Relaxed surfaces of Pb3AsO4Br3 (R3m)

Miller indices refer to the conventional cell with roughly a = 14.9 Å, c = 4.8 Å. A slab's termination, or an adsorbate's site, needn't be the most stable one. Unless it was free, the lattice is the bulk crystal's, which may come from another functional.

A (10-10) slab (3 As, 9 Br, 12 O and 9 Pb atoms), relaxed in r2SCAN+rVV10 with the first 14 atoms held:
33
Lattice="4.6598 0 0 0 14.4311 0 0 0 28.6553" pbc="T T F"
Br 1.834 2.925 12.214
Br 1.834 11.507 12.214
O 3.63 0 12.276
Br 0.281 7.216 13.113
O 1.083 0 13.902
As 4.023 0 13.902
O 3.63 1.409 14.716
O 3.63 13.023 14.716
Pb 1.496 2.188 15.166
Pb 1.496 12.243 15.166
Pb 3.049 7.216 15.542
Br 3.387 4.291 16.38
O 0.523 7.216 16.442
Br 3.387 10.14 16.38
Pb 4.436 7.216 7.297
Br 4.39 4.321 8.079
O 1.953 7.216 8.069
Br 4.39 10.11 8.079
As 2.33 7.216 9.714
O 4.069 7.216 9.682
O 1.952 5.799 10.522
O 1.952 8.632 10.522
Pb 4.441 4.966 10.877
Pb 4.441 9.465 10.877
Pb 1.482 0 11.495
Br 1.437 0 17.186
As 0.921 7.216 18.064
O 2.663 7.216 18.134
O 0.562 5.797 18.902
O 0.562 8.634 18.902
Pb 3.048 5.121 19.336
Pb 3.048 9.31 19.336
Br 3.012 7.216 21.364

A (41-50) slab (4 As, 12 Br, 16 O and 12 Pb atoms), relaxed in r2SCAN+rVV10 with the first 22 atoms held:
44
Lattice="4.6598 0 0 1.5533 22.0439 0 0 0 28.3988" pbc="T T F"
O 1.083 3.149 12.418
As 4.023 3.149 12.418
Pb 3.049 10.544 12.664
Br 3.387 13.575 12.935
O 3.63 4.686 12.951
Br 1.834 17.958 13.007
Pb 1.496 5.536 13.245
O 3.63 1.92 13.483
O 5.183 10.715 13.548
Br 3.387 7.831 14.04
Pb 1.496 1.239 14.072
As 0.916 11.022 15.145
O 2.636 11.022 15.145
Pb 4.603 18.417 15.392
Br 1.834 3.787 15.734
O 5.183 12.559 15.678
Br 4.94 21.448 15.662
Pb 3.049 13.409 15.972
O 5.183 9.792 16.21
O 2.077 18.587 16.276
Pb 3.049 9.112 16.799
Br 4.94 15.704 16.767
Pb 1.305 16.925 7.299
Br 5.917 19.896 7.54
O 3.479 17.065 8.055
Br 1.265 14.191 8.593
O 5.597 17.336 9.639
As 3.858 17.368 9.672
Pb 1.477 2.884 10.009
O 3.479 18.904 10.211
Br 1.446 5.739 10.258
Pb 5.98 19.828 10.417
O 3.481 16.114 10.719
O 3.657 2.863 10.793
Pb 1.306 15.377 11.201
Br 1.742 0.031 11.258
As 2.472 18.922 17.864
O 4.214 18.932 17.937
Br 2.964 11.529 18.348
O 2.115 20.481 18.397
Pb 4.601 21.247 18.668
O 2.109 17.703 18.972
Pb 4.595 17.158 19.557
Br 4.563 19.578 21.106

A (10-10) slab (5 As, 15 Br, 20 O and 15 Pb atoms), relaxed in r2SCAN+rVV10 with the first 22 atoms held:
55
Lattice="4.6598 0 0 0 14.4311 0 0 0 36.9871" pbc="T T F"
O 3.63 1.409 14.716
O 3.63 13.023 14.716
Pb 1.496 2.188 15.166
Pb 1.496 12.243 15.166
Pb 3.049 7.216 15.542
Br 3.387 4.291 16.38
O 0.523 7.216 16.442
Br 3.387 10.14 16.38
Br 1.834 0 17.279
As 0.916 7.216 18.068
O 2.636 7.216 18.068
O 0.523 5.807 18.881
O 0.523 8.624 18.881
Pb 3.049 5.028 19.332
Pb 3.049 9.404 19.332
Pb 4.603 0 19.708
Br 0.281 2.925 20.546
Br 0.281 11.507 20.546
O 2.077 0 20.608
Br 3.387 7.216 21.445
As 2.47 0 22.234
O 4.189 0 22.234
Pb 4.298 7.216 7.316
Br 4.248 4.328 8.109
O 1.817 7.216 8.089
Br 4.248 10.103 8.109
As 2.191 7.216 9.734
O 3.932 7.216 9.709
O 1.815 5.796 10.537
O 1.815 8.635 10.537
Pb 4.296 4.985 10.913
Pb 4.296 9.446 10.913
Pb 1.47 0 11.441
O 3.635 0 12.241
Br 1.681 2.881 12.221
Br 1.681 11.55 12.221
Br 0.152 7.216 13.11
O 1.087 0 13.818
As 4.013 0 13.89
O 2.077 1.411 23.063
O 2.077 13.02 23.063
Pb 4.571 2.11 23.589
Pb 4.571 12.321 23.589
Pb 1.659 7.216 23.887
Br 1.835 4.36 24.865
O 3.821 7.216 24.876
Br 1.835 10.072 24.865
Br 4.555 0 25.628
As 4.204 7.216 26.5
O 1.282 7.216 26.584
O 3.83 5.801 27.339
O 3.83 8.63 27.339
Pb 1.653 5.142 27.804
Pb 1.653 9.289 27.804
Br 1.615 7.216 29.844
